Relaxed structures: P63/mmc Mg(0001) on P63mc AlN(0001)B

4 cells of Mg(0001) on 4 of AlN(0001)B, with [2-1-10] along [11-20]; the film is strained by −1.3% and −1.3% in the plane and +0.7% along its normal. The learned potential PET-MAD placed the film on the substrate, for up to three pairs of terminations. DFT then relaxed up to 6 Å on each side of the interface, with the rest of the substrate held and the rest of the film rigid, and the same atoms of each slab alone.

The interface (36 Al, 20 Mg and 36 N atoms), relaxed in r2SCAN+rVV10:
92
Lattice="6.2031 0 0 3.1016 5.3721 0 0 0 48" pbc="T T F"
N 3.1 5.369 7.108
Al 1.361 0.788 8.191
Al 4.839 0.787 8.19
Al 3.099 3.798 8.192
N 3.099 1.789 8.555
Al 6.2 3.582 8.817
N 6.2 1.818 9.024
N 4.672 4.463 9.027
N 7.728 4.463 9.025
Al 3.1 1.791 10.667
Al 6.202 1.767 10.89
Al 4.63 4.489 10.892
Al 7.775 4.49 10.892
N 1.576 0.911 11.416
N 4.624 0.911 11.416
N 3.1 3.551 11.416
N 6.202 3.581 11.434
Al 1.551 0.895 13.319
Al 4.652 0.895 13.319
Al 3.102 3.581 13.319
Al 6.203 3.581 13.319
N 3.102 1.791 13.907
N 6.203 1.791 13.907
N 4.652 4.477 13.907
N 7.754 4.477 13.907
Al 3.102 1.791 15.805
Al 6.203 1.791 15.805
Al 4.652 4.477 15.805
Al 7.754 4.477 15.805
N 1.551 0.895 16.393
N 4.652 0.895 16.393
N 3.102 3.581 16.393
N 6.203 3.581 16.393
Al 1.551 0.895 18.291
Al 4.652 0.895 18.291
Al 3.102 3.581 18.291
Al 6.203 3.581 18.291
N 3.102 1.791 18.879
N 6.203 1.791 18.879
N 4.652 4.477 18.879
N 7.754 4.477 18.879
Al 3.102 1.791 20.777
Al 6.203 1.791 20.777
Al 4.652 4.477 20.777
Al 7.754 4.477 20.777
N 1.551 0.895 21.365
N 4.652 0.895 21.365
N 3.102 3.581 21.365
N 6.203 3.581 21.365
Al 1.551 0.895 23.262
Al 4.652 0.895 23.262
Al 3.102 3.581 23.262
Al 6.203 3.581 23.262
N 3.101 1.79 23.858
N 6.204 1.79 23.857
N 4.653 4.477 23.857
N 7.754 4.477 23.863
Al 3.102 1.79 25.75
Al 6.204 1.791 25.75
Al 4.654 4.476 25.75
Al 7.754 4.476 25.763
N 1.551 0.895 26.343
N 4.653 0.901 26.341
N 3.108 3.578 26.341
N 6.199 3.578 26.343
Al 1.549 0.893 28.232
Al 4.651 0.854 28.239
Al 3.067 3.599 28.239
Al 6.238 3.601 28.243
N 3.093 1.785 28.903
N 6.208 1.786 28.908
N 4.651 4.482 28.908
Mg 4.648 2.681 30.5
Mg 0.011 0.004 30.616
Mg 3.078 0.002 30.614
Mg 1.543 2.661 30.614
Mg 1.551 0.893 33.127
Mg 4.655 0.903 33.106
Mg 3.112 3.575 33.105
Mg 6.194 3.573 33.107
Mg 4.646 2.679 35.717
Mg 7.748 2.679 35.717
Mg 6.197 5.366 35.717
Mg 9.299 5.366 35.717
Mg 1.546 0.887 38.328
Mg 4.648 0.887 38.328
Mg 3.097 3.574 38.328
Mg 6.198 3.574 38.328
Mg 4.646 2.68 40.961
Mg 7.748 2.68 40.961
Mg 6.197 5.366 40.961
Mg 9.299 5.366 40.961

The strained slab of P63/mmc Mg(0001) alone (20 Mg atoms), relaxed in r2SCAN+rVV10:
20
Lattice="6.2031 0 0 3.1016 5.3721 0 0 0 24" pbc="T T F"
Mg 1.557 2.672 6.759
Mg 4.658 2.671 6.762
Mg 3.106 5.358 6.76
Mg 6.209 5.358 6.761
Mg 1.554 0.884 9.388
Mg 4.656 0.883 9.392
Mg 3.106 3.569 9.391
Mg 6.206 3.57 9.394
Mg 1.553 2.672 11.996
Mg 4.655 2.672 11.996
Mg 3.104 5.358 11.996
Mg 6.206 5.358 11.996
Mg 1.555 0.88 14.608
Mg 4.656 0.88 14.608
Mg 3.106 3.566 14.608
Mg 6.207 3.566 14.608
Mg 1.554 2.672 17.241
Mg 4.655 2.672 17.241
Mg 3.104 5.359 17.241
Mg 6.206 5.359 17.241

The interface (36 Al, 20 Mg and 36 N atoms), relaxed in r2SCAN+rVV10:
92
Lattice="6.2031 0 0 3.1016 5.3721 0 0 0 48" pbc="T T F"
Al 1.517 0.88 7.142
Al 4.677 0.877 7.14
Al 3.097 3.615 7.141
N 6.198 1.747 7.395
N 3.099 1.79 7.363
N 4.606 4.501 7.397
N 7.786 4.497 7.395
Al 6.202 1.835 9.251
Al 4.692 4.454 9.252
Al 7.715 4.454 9.251
Al 3.101 1.791 9.374
N 1.55 0.896 9.864
N 4.652 0.895 9.865
N 3.101 3.581 9.864
N 6.204 3.58 9.911
Al 1.551 0.895 11.775
Al 4.652 0.895 11.775
Al 3.102 3.581 11.775
Al 6.203 3.581 11.775
N 3.102 1.791 12.364
N 6.203 1.791 12.364
N 4.652 4.477 12.364
N 7.754 4.477 12.364
Al 3.102 1.791 14.261
Al 6.203 1.791 14.261
Al 4.652 4.477 14.261
Al 7.754 4.477 14.261
N 1.551 0.895 14.849
N 4.652 0.895 14.849
N 3.102 3.581 14.849
N 6.203 3.581 14.849
Al 1.551 0.895 16.747
Al 4.652 0.895 16.747
Al 3.102 3.581 16.747
Al 6.203 3.581 16.747
N 3.102 1.791 17.335
N 6.203 1.791 17.335
N 4.652 4.477 17.335
N 7.754 4.477 17.335
Al 3.102 1.791 19.233
Al 6.203 1.791 19.233
Al 4.652 4.477 19.233
Al 7.754 4.477 19.233
N 1.551 0.895 19.821
N 4.652 0.895 19.821
N 3.102 3.581 19.821
N 6.203 3.581 19.821
Al 1.551 0.895 21.719
Al 4.652 0.895 21.719
Al 3.102 3.581 21.719
Al 6.203 3.581 21.719
N 3.102 1.791 22.307
N 6.203 1.791 22.307
N 4.652 4.477 22.307
N 7.754 4.477 22.307
Al 3.087 1.783 24.213
Al 6.219 1.783 24.213
Al 4.653 4.495 24.213
Al 7.755 4.478 24.165
N 4.652 0.888 24.754
N 3.094 3.587 24.755
N 6.211 3.587 24.752
N 1.552 0.897 24.911
Al 4.653 0.836 26.618
Al 3.049 3.615 26.619
Al 6.258 3.615 26.615
Al 1.552 0.897 26.92
N 3.205 1.852 27.324
N 6.103 1.853 27.316
N 4.654 4.361 27.317
N 7.754 4.479 27.259
Al 4.659 2.691 28.385
Mg 7.747 4.481 29.355
Mg 3.072 1.783 30.58
Mg 6.202 1.778 30.596
Mg 4.632 4.498 30.588
Mg 1.517 0.892 33.21
Mg 4.627 0.883 33.158
Mg 3.063 3.592 33.152
Mg 6.181 3.586 33.158
Mg 3.076 1.793 35.818
Mg 6.178 1.793 35.818
Mg 4.627 4.479 35.818
Mg 7.729 4.479 35.818
Mg 1.527 0.899 38.429
Mg 4.628 0.899 38.429
Mg 3.078 3.585 38.429
Mg 6.179 3.585 38.429
Mg 3.076 1.793 41.062
Mg 6.178 1.793 41.062
Mg 4.627 4.479 41.062
Mg 7.729 4.479 41.062

The slab of P63mc AlN(0001)B alone (36 Al and 36 N atoms), relaxed in r2SCAN+rVV10:
72
Lattice="6.2031 0 0 3.1016 5.3721 0 0 0 34.56" pbc="T T F"
Al 4.677 0.877 6.749
Al 3.097 3.615 6.75
Al 1.517 0.88 6.751
N 6.198 1.747 7.004
N 3.099 1.79 6.972
N 4.606 4.501 7.006
N 7.786 4.497 7.004
Al 6.202 1.835 8.86
Al 4.692 4.454 8.861
Al 7.715 4.454 8.86
Al 3.101 1.791 8.983
N 1.55 0.896 9.473
N 4.652 0.895 9.474
N 3.101 3.581 9.473
N 6.204 3.58 9.52
Al 1.551 0.895 11.384
Al 4.652 0.895 11.384
Al 3.102 3.581 11.384
Al 6.203 3.581 11.384
N 3.102 1.791 11.973
N 6.203 1.791 11.973
N 4.652 4.477 11.973
N 7.754 4.477 11.973
Al 3.102 1.791 13.87
Al 6.203 1.791 13.87
Al 4.652 4.477 13.87
Al 7.754 4.477 13.87
N 1.551 0.895 14.459
N 4.652 0.895 14.459
N 3.102 3.581 14.459
N 6.203 3.581 14.459
Al 1.551 0.895 16.356
Al 4.652 0.895 16.356
Al 3.102 3.581 16.356
Al 6.203 3.581 16.356
N 3.102 1.791 16.944
N 6.203 1.791 16.944
N 4.652 4.477 16.944
N 7.754 4.477 16.944
Al 3.102 1.791 18.842
Al 6.203 1.791 18.842
Al 4.652 4.477 18.842
Al 7.754 4.477 18.842
N 1.551 0.895 19.43
N 4.652 0.895 19.43
N 3.102 3.581 19.43
N 6.203 3.581 19.43
Al 1.551 0.895 21.328
Al 4.652 0.895 21.328
Al 3.102 3.581 21.328
Al 6.203 3.581 21.328
N 3.102 1.791 21.916
N 6.203 1.791 21.916
N 4.652 4.477 21.916
N 7.754 4.477 21.916
Al 3.09 1.784 23.818
Al 6.216 1.784 23.819
Al 4.653 4.491 23.819
Al 7.754 4.477 23.796
N 4.653 0.904 24.353
N 3.11 3.577 24.353
N 6.196 3.577 24.353
N 1.551 0.895 24.547
Al 4.653 0.794 26.219
Al 3.014 3.632 26.219
Al 6.291 3.632 26.219
Al 1.551 0.895 26.562
N 7.754 4.477 26.758
N 3.209 1.852 26.96
N 6.097 1.853 26.961
N 4.653 4.353 26.961
Al 4.653 2.686 27.825
